Relaxed structures: LaNiAl4Ge2

Films of LaNiAl4Ge2 with (10-10) faces were cut to different thicknesses. Each has the bulk's composition, and bare surfaces. Indices refer to the conventional cell of the ordered crystal (R-3m). The in-plane lattice was held at the bulk's, and all atoms relaxed.

LaNiAl4Ge2 (R-3m), relaxed in PBEsol:
{"group": "R-3m", "cell": {"a": 4.109, "c": 31.468}, "sites": [["Al", "6c", 0, 0, 0.1882], ["Al", "6c", 0, 0, 0.4242], ["Ge", "6c", 0, 0, 0.2734], ["La", "3a", 0, 0, 0], ["Ni", "3b", 0, 0, 0.5]]}

LaNiAl4Ge2 (R-3m), relaxed in r2SCAN+rVV10:
{"group": "R-3m", "cell": {"a": 4.113, "c": 31.68}, "sites": [["Al", "6c", 0, 0, 0.188], ["Al", "6c", 0, 0, 0.4248], ["Ge", "6c", 0, 0, 0.2725], ["La", "3a", 0, 0, 0], ["Ni", "3b", 0, 0, 0.5]]}

The (10-10) surface of LaNiAl4Ge2 (R-3m), 3.6 Å film, relaxed in r2SCAN:
24
Lattice="31.7762 0 0 0 4.1223 0 0 0 15.3722" pbc="T T F"
Ge 2.583 2.061 5.358
Ni 26.236 2.061 6.344
Al 4.83 2.061 6.504
Ge 19.309 2.061 6.507
Al 23.901 2.061 6.498
Al 28.594 2.061 6.525
Al 3.103 0 6.752
Al 16.799 2.061 6.841
La 0.134 2.061 7.024
Ge 29.834 0 7.123
Al 26.877 0 7.164
Ni 5.296 0 7.686
La 21.184 0 7.686
Ge 12.535 0 8.249
Al 15.491 0 8.208
La 10.458 2.061 8.348
Al 25.57 2.061 8.531
Al 7.489 0 8.62
Al 13.774 2.061 8.847
Al 5.763 2.061 8.868
Al 18.467 2.061 8.874
Ge 23.06 2.061 8.865
Ni 16.132 2.061 9.028
Ge 8.009 2.061 10.014

The (10-10) surface of LaNiAl4Ge2 (R-3m), 3.6 Å film, relaxed in PBEsol:
24
Lattice="31.468 0 0 0 4.1085 0 0 0 15.3722" pbc="T T F"
Ge 2.383 2.054 5.597
Ge 19.392 2.054 6.18
Al 4.712 2.054 6.524
Al 16.889 2.054 6.457
Al 23.486 2.054 6.751
Ni 25.828 2.054 6.769
Al 28.188 2.054 6.919
Al 2.953 0 7.028
La 0.036 2.054 7.346
Ge 29.444 0 7.502
Al 26.455 0 7.579
Ni 5.245 0 7.686
La 20.979 0 7.686
Al 15.502 0 7.793
Ge 12.513 0 7.871
La 10.453 2.054 8.027
Al 7.537 0 8.344
Al 13.77 2.054 8.453
Ni 16.129 2.054 8.603
Al 18.471 2.054 8.621
Al 5.778 2.054 8.848
Al 25.068 2.054 8.915
Ge 22.566 2.054 9.192
Ge 8.107 2.054 9.775

The (10-10) surface of LaNiAl4Ge2 (R-3m), 4.7 Å film, relaxed in r2SCAN:
32
Lattice="31.7762 0 0 0 4.1223 0 0 0 16.5583" pbc="T T F"
Ge 3.471 2.061 6.17
Ge 11.392 0 6.427
Al 15.931 2.061 6.418
Ge 18.375 2.061 6.407
La 9.219 2.061 6.842
Ni 26.937 2.061 6.8
Al 14.16 0 7.006
Al 24.522 2.061 7.131
Al 5.705 2.061 7.215
Al 26.152 0 7.399
Al 12.411 2.061 7.365
Al 29.231 2.061 7.628
Al 4.008 0 7.747
La 19.863 0 8.209
Ge 30.625 0 8.161
Ni 6.603 0 8.255
La 1.321 2.061 8.35
Ni 14.581 2.061 8.303
Ge 22.335 2.061 8.398
Al 17.176 2.061 8.811
Al 23.729 0 8.931
Al 8.773 0 9.193
Al 26.808 2.061 9.16
Al 15.479 0 9.343
Al 28.438 0 9.427
Al 7.024 2.061 9.552
La 11.965 0 9.716
Ni 26.023 0 9.758
Al 5.253 0 10.141
Ge 9.792 2.061 10.132
Ge 2.81 0 10.151
Ge 17.713 0 10.388

The (10-10) surface of LaNiAl4Ge2 (R-3m), 4.7 Å film, relaxed in PBEsol:
32
Lattice="31.468 0 0 0 4.1085 0 0 0 16.5583" pbc="T T F"
Ge 3.421 2.054 6.116
Ge 11.224 0 6.48
Al 15.745 2.054 6.48
Ge 18.2 2.054 6.462
La 9.087 2.054 6.799
Ni 26.714 2.054 6.808
Al 13.994 0 7.068
Al 5.682 2.054 7.13
Al 24.29 2.054 7.092
Al 25.931 0 7.384
Al 12.222 2.054 7.457
Al 28.977 2.054 7.65
Al 3.968 0 7.693
Ni 6.583 0 8.165
La 19.657 0 8.244
Ge 30.381 0 8.245
La 1.322 2.054 8.314
Ge 22.066 2.054 8.313
Ni 14.396 2.054 8.393
Al 23.469 0 8.909
Al 17.011 2.054 8.865
Al 8.757 0 9.102
Al 26.516 2.054 9.174
Al 15.296 0 9.428
Al 28.157 0 9.466
Al 6.984 2.054 9.491
La 11.892 0 9.759
Ni 25.733 0 9.751
Ge 2.779 0 10.097
Al 5.233 0 10.078
Ge 9.755 2.054 10.078
Ge 17.557 0 10.443

The (10-10) surface of LaNiAl4Ge2 (R-3m), 5.9 Å film, relaxed in r2SCAN:
40
Lattice="31.7762 0 0 0 4.1223 0 0 0 17.7443" pbc="T T F"
Ge 18.897 2.061 6.051
Al 24.098 2.061 6.225
Ni 26.45 2.061 6.377
Ge 2.209 2.061 6.57
Al 16.56 2.061 6.67
Al 28.82 2.061 6.654
La 10.538 2.061 6.921
La 20.885 0 7.144
Al 27.127 0 7.341
Ge 30.06 0 7.263
Al 4.518 2.061 7.308
Ge 12.448 0 7.785
Al 15.035 0 7.839
Al 2.914 0 8.128
Al 7.921 0 8.086
Ni 5.471 0 8.187
Ge 22.822 2.061 8.4
Al 25.497 2.061 8.543
Al 18.411 2.061 8.664
La 0 2.061 8.872
Ni 15.888 2.061 8.872
Al 13.365 2.061 9.08
Al 6.28 2.061 9.201
Ge 8.954 2.061 9.344
Ni 26.305 0 9.557
Al 28.862 0 9.617
Al 23.855 0 9.659
Al 16.742 0 9.905
Ge 19.328 0 9.959
Al 4.649 0 10.403
Al 27.258 2.061 10.437
Ge 1.716 0 10.482
La 10.891 0 10.6
La 21.238 2.061 10.823
Al 2.956 2.061 11.09
Al 15.216 2.061 11.074
Ge 29.567 2.061 11.174
Ni 5.326 2.061 11.367
Al 7.678 2.061 11.519
Ge 12.879 2.061 11.693

The (10-10) surface of LaNiAl4Ge2 (R-3m), 5.9 Å film, relaxed in PBEsol:
40
Lattice="31.468 0 0 0 4.1085 0 0 0 17.7443" pbc="T T F"
Ge 18.731 2.054 6.02
Al 23.856 2.054 6.159
Ni 26.204 2.054 6.322
Ge 2.141 2.054 6.614
Al 16.387 2.054 6.656
Al 28.559 2.054 6.753
La 10.401 2.054 6.968
La 20.682 0 7.149
Ge 29.898 0 7.19
Al 26.819 0 7.271
Al 4.466 2.054 7.345
Ge 12.287 0 7.8
Al 14.873 0 7.847
Al 7.847 0 8.133
Al 2.838 0 8.225
Ni 5.398 0 8.234
Ge 22.588 2.054 8.342
Al 25.255 2.054 8.49
Al 18.267 2.054 8.637
La 0 2.054 8.872
Ni 15.734 2.054 8.872
Al 13.201 2.054 9.107
Al 6.213 2.054 9.254
Ge 8.88 2.054 9.402
Ni 26.07 0 9.511
Al 28.63 0 9.52
Al 23.621 0 9.611
Al 16.595 0 9.897
Ge 19.181 0 9.944
Al 27.002 2.054 10.4
Al 4.65 0 10.474
Ge 1.57 0 10.555
La 10.786 0 10.596
La 21.067 2.054 10.776
Al 2.909 2.054 10.991
Al 15.081 2.054 11.088
Ge 29.327 2.054 11.13
Ni 5.265 2.054 11.422
Al 7.612 2.054 11.585
Ge 12.737 2.054 11.724

The (10-10) surface of LaNiAl4Ge2 (R-3m), 5.9 Å film, relaxed in r2SCAN+rVV10:
40
Lattice="31.6827 0 0 0 4.1131 0 0 0 17.7443" pbc="T T F"
Ge 18.846 2.057 6.051
Al 24.017 2.057 6.224
Ni 26.37 2.057 6.372
Ge 2.192 2.057 6.576
Al 16.508 2.057 6.667
Al 28.739 2.057 6.651
La 10.502 2.057 6.914
La 20.834 0 7.148
Al 27.044 0 7.337
Ge 29.981 0 7.261
Al 4.508 2.057 7.302
Ge 12.404 0 7.793
Al 14.987 0 7.84
Al 2.902 0 8.134
Al 7.894 0 8.072
Ni 5.449 0 8.19
Ge 22.758 2.057 8.41
Al 25.424 2.057 8.539
Al 18.36 2.057 8.66
La 0 2.057 8.872
Ni 15.841 2.057 8.872
Al 13.322 2.057 9.084
Al 6.259 2.057 9.205
Ge 8.925 2.057 9.334
Ni 26.234 0 9.554
Al 28.781 0 9.61
Al 23.789 0 9.673
Al 16.696 0 9.904
Ge 19.279 0 9.951
Al 4.638 0 10.408
Al 27.175 2.057 10.442
Ge 1.701 0 10.484
La 10.848 0 10.597
La 21.181 2.057 10.83
Al 2.944 2.057 11.093
Al 15.175 2.057 11.077
Ge 29.491 2.057 11.168
Ni 5.313 2.057 11.372
Al 7.666 2.057 11.52
Ge 12.837 2.057 11.694
